Relaxed structures from a DFT study of AuAl2 (Fm-3m); fluorite-type structure, in tension along [111]

They can include metastable forms, forms that only their symmetry keeps from distorting, and reference structures, such as a clean host or a free molecule. Many lattices were held, and may come from another functional.

The crystal (AuAl2), relaxed in r2SCAN with its tensile strain held at 1% and its other strains free:
{"group": "R-3m", "cell": {"a": 4.233, "c": 10.506}, "sites": [["Al", "6c", 0, 0, 0.2486], ["Au", "3a", 0, 0, 0]]}

The crystal (AuAl2), relaxed in r2SCAN with its tensile strain held at 2.5% and its other strains free:
{"group": "R-3m", "cell": {"a": 4.213, "c": 10.662}, "sites": [["Al", "6c", 0, 0, 0.2466], ["Au", "3a", 0, 0, 0]]}

The crystal (AuAl2), relaxed in r2SCAN with its tensile strain held at 5% and its other strains free:
{"group": "R-3m", "cell": {"a": 4.183, "c": 10.922}, "sites": [["Al", "6c", 0, 0, 0.244], ["Au", "3a", 0, 0, 0]]}

The crystal (AuAl2), relaxed in r2SCAN with its tensile strain held at 7.5% and its other strains free:
{"group": "R-3m", "cell": {"a": 4.157, "c": 11.182}, "sites": [["Al", "6c", 0, 0, 0.242], ["Au", "3a", 0, 0, 0]]}

The crystal (AuAl2), relaxed in r2SCAN with its tensile strain held at 10% and its other strains free:
{"group": "R-3m", "cell": {"a": 4.13, "c": 11.442}, "sites": [["Al", "6c", 0, 0, 0.2403], ["Au", "3a", 0, 0, 0]]}

The crystal (AuAl2), relaxed in r2SCAN with its tensile strain held at 12.5% and its other strains free:
{"group": "R-3m", "cell": {"a": 4.105, "c": 11.702}, "sites": [["Al", "6c", 0, 0, 0.239], ["Au", "3a", 0, 0, 0]]}

The crystal (AuAl2), relaxed in r2SCAN with its tensile strain held at 15% and its other strains free:
{"group": "R-3m", "cell": {"a": 4.08, "c": 11.962}, "sites": [["Al", "6c", 0, 0, 0.2385], ["Au", "3a", 0, 0, 0]]}

The crystal (AuAl2), relaxed in r2SCAN with its tensile strain held at 17.5% and its other strains free:
{"group": "R-3m", "cell": {"a": 4.057, "c": 12.222}, "sites": [["Al", "6c", 0, 0, 0.2382], ["Au", "3a", 0, 0, 0]]}

The crystal (AuAl2), relaxed in r2SCAN with its tensile strain held at 20% and its other strains free:
{"group": "R-3m", "cell": {"a": 4.04, "c": 12.482}, "sites": [["Al", "6c", 0, 0, 0.2385], ["Au", "3a", 0, 0, 0]]}

The crystal (AuAl2), relaxed in r2SCAN with its tensile strain held at 25% and its other strains free:
{"group": "R-3m", "cell": {"a": 4.009, "c": 13.002}, "sites": [["Al", "6c", 0, 0, 0.2393], ["Au", "3a", 0, 0, 0]]}

The crystal (AuAl2), relaxed in r2SCAN with its tensile strain held at 27.5% and its other strains free:
{"group": "R-3m", "cell": {"a": 3.987, "c": 13.262}, "sites": [["Al", "6c", 0, 0, 0.2398], ["Au", "3a", 0, 0, 0]]}

The crystal (AuAl2), relaxed in r2SCAN with its tensile strain held at 22.5% and its other strains free:
{"group": "R-3m", "cell": {"a": 4.025, "c": 12.742}, "sites": [["Al", "6c", 0, 0, 0.239], ["Au", "3a", 0, 0, 0]]}

The crystal (AuAl2), relaxed in PBEsol with its tensile strain held at 1% and its other strains free:
{"group": "R-3m", "cell": {"a": 4.231, "c": 10.502}, "sites": [["Al", "6c", 0, 0, 0.2486], ["Au", "3a", 0, 0, 0]]}

The crystal (AuAl2), relaxed in PBEsol with its tensile strain held at 2.5% and its other strains free:
{"group": "R-3m", "cell": {"a": 4.211, "c": 10.658}, "sites": [["Al", "6c", 0, 0, 0.2467], ["Au", "3a", 0, 0, 0]]}

The crystal (AuAl2), relaxed in PBEsol with its tensile strain held at 5% and its other strains free:
{"group": "R-3m", "cell": {"a": 4.179, "c": 10.918}, "sites": [["Al", "6c", 0, 0, 0.2439], ["Au", "3a", 0, 0, 0]]}

The crystal (AuAl2), relaxed in PBEsol with its tensile strain held at 7.5% and its other strains free:
{"group": "R-3m", "cell": {"a": 4.151, "c": 11.178}, "sites": [["Al", "6c", 0, 0, 0.2418], ["Au", "3a", 0, 0, 0]]}

The crystal (AuAl2), relaxed in PBEsol with its tensile strain held at 10% and its other strains free:
{"group": "R-3m", "cell": {"a": 4.125, "c": 11.438}, "sites": [["Al", "6c", 0, 0, 0.2404], ["Au", "3a", 0, 0, 0]]}

The crystal (AuAl2), relaxed in PBEsol with its tensile strain held at 12.5% and its other strains free:
{"group": "R-3m", "cell": {"a": 4.097, "c": 11.698}, "sites": [["Al", "6c", 0, 0, 0.239], ["Au", "3a", 0, 0, 0]]}

The crystal (AuAl2), relaxed in PBEsol with its tensile strain held at 15% and its other strains free:
{"group": "R-3m", "cell": {"a": 4.069, "c": 11.958}, "sites": [["Al", "6c", 0, 0, 0.2382], ["Au", "3a", 0, 0, 0]]}

The crystal (AuAl2), relaxed in PBEsol with its tensile strain held at 17.5% and its other strains free:
{"group": "R-3m", "cell": {"a": 4.046, "c": 12.218}, "sites": [["Al", "6c", 0, 0, 0.2378], ["Au", "3a", 0, 0, 0]]}

The crystal (AuAl2), relaxed in PBEsol with its tensile strain held at 20% and its other strains free:
{"group": "R-3m", "cell": {"a": 4.027, "c": 12.478}, "sites": [["Al", "6c", 0, 0, 0.2377], ["Au", "3a", 0, 0, 0]]}

The crystal (AuAl2), relaxed in PBEsol with its tensile strain held at 25% and its other strains free:
{"group": "R-3m", "cell": {"a": 3.988, "c": 12.998}, "sites": [["Al", "6c", 0, 0, 0.238], ["Au", "3a", 0, 0, 0]]}

The crystal (AuAl2), relaxed in PBEsol with its tensile strain held at 27.5% and its other strains free:
{"group": "R-3m", "cell": {"a": 3.959, "c": 13.258}, "sites": [["Al", "6c", 0, 0, 0.2376], ["Au", "3a", 0, 0, 0]]}

The crystal (AuAl2), relaxed in PBEsol with its tensile strain held at 22.5% and its other strains free:
{"group": "R-3m", "cell": {"a": 4.008, "c": 12.738}, "sites": [["Al", "6c", 0, 0, 0.2379], ["Au", "3a", 0, 0, 0]]}

The crystal (AuAl2), relaxed in RPBE with its tensile strain held at 1% and its other strains free:
{"group": "R-3m", "cell": {"a": 4.298, "c": 10.666}, "sites": [["Al", "6c", 0, 0, 0.2486], ["Au", "3a", 0, 0, 0]]}

The crystal (AuAl2), relaxed in RPBE with its tensile strain held at 2.5% and its other strains free:
{"group": "R-3m", "cell": {"a": 4.279, "c": 10.824}, "sites": [["Al", "6c", 0, 0, 0.2467], ["Au", "3a", 0, 0, 0]]}

The crystal (AuAl2), relaxed in RPBE with its tensile strain held at 5% and its other strains free:
{"group": "R-3m", "cell": {"a": 4.248, "c": 11.088}, "sites": [["Al", "6c", 0, 0, 0.2439], ["Au", "3a", 0, 0, 0]]}

The crystal (AuAl2), relaxed in RPBE with its tensile strain held at 7.5% and its other strains free:
{"group": "R-3m", "cell": {"a": 4.219, "c": 11.352}, "sites": [["Al", "6c", 0, 0, 0.2417], ["Au", "3a", 0, 0, 0]]}

The crystal (AuAl2), relaxed in RPBE with its tensile strain held at 10% and its other strains free:
{"group": "R-3m", "cell": {"a": 4.192, "c": 11.616}, "sites": [["Al", "6c", 0, 0, 0.24], ["Au", "3a", 0, 0, 0]]}

The crystal (AuAl2), relaxed in RPBE with its tensile strain held at 12.5% and its other strains free:
{"group": "R-3m", "cell": {"a": 4.167, "c": 11.88}, "sites": [["Al", "6c", 0, 0, 0.2387], ["Au", "3a", 0, 0, 0]]}

The crystal (AuAl2), relaxed in RPBE with its tensile strain held at 15% and its other strains free:
{"group": "R-3m", "cell": {"a": 4.141, "c": 12.144}, "sites": [["Al", "6c", 0, 0, 0.238], ["Au", "3a", 0, 0, 0]]}

The crystal (AuAl2), relaxed in RPBE with its tensile strain held at 17.5% and its other strains free:
{"group": "R-3m", "cell": {"a": 4.116, "c": 12.408}, "sites": [["Al", "6c", 0, 0, 0.2373], ["Au", "3a", 0, 0, 0]]}

The crystal (AuAl2), relaxed in RPBE with its tensile strain held at 20% and its other strains free:
{"group": "R-3m", "cell": {"a": 4.096, "c": 12.672}, "sites": [["Al", "6c", 0, 0, 0.2369], ["Au", "3a", 0, 0, 0]]}

The crystal (AuAl2), relaxed in RPBE with its tensile strain held at 25% and its other strains free:
{"group": "R-3m", "cell": {"a": 4.056, "c": 13.2}, "sites": [["Al", "6c", 0, 0, 0.2369], ["Au", "3a", 0, 0, 0]]}

The crystal (AuAl2), relaxed in RPBE with its tensile strain held at 22.5% and its other strains free:
{"group": "R-3m", "cell": {"a": 4.077, "c": 12.936}, "sites": [["Al", "6c", 0, 0, 0.2369], ["Au", "3a", 0, 0, 0]]}

The crystal (AuAl2), relaxed in RPBE with its tensile strain held at 27.5% and its other strains free:
{"group": "R-3m", "cell": {"a": 4.025, "c": 13.464}, "sites": [["Al", "6c", 0, 0, 0.2361], ["Au", "3a", 0, 0, 0]]}
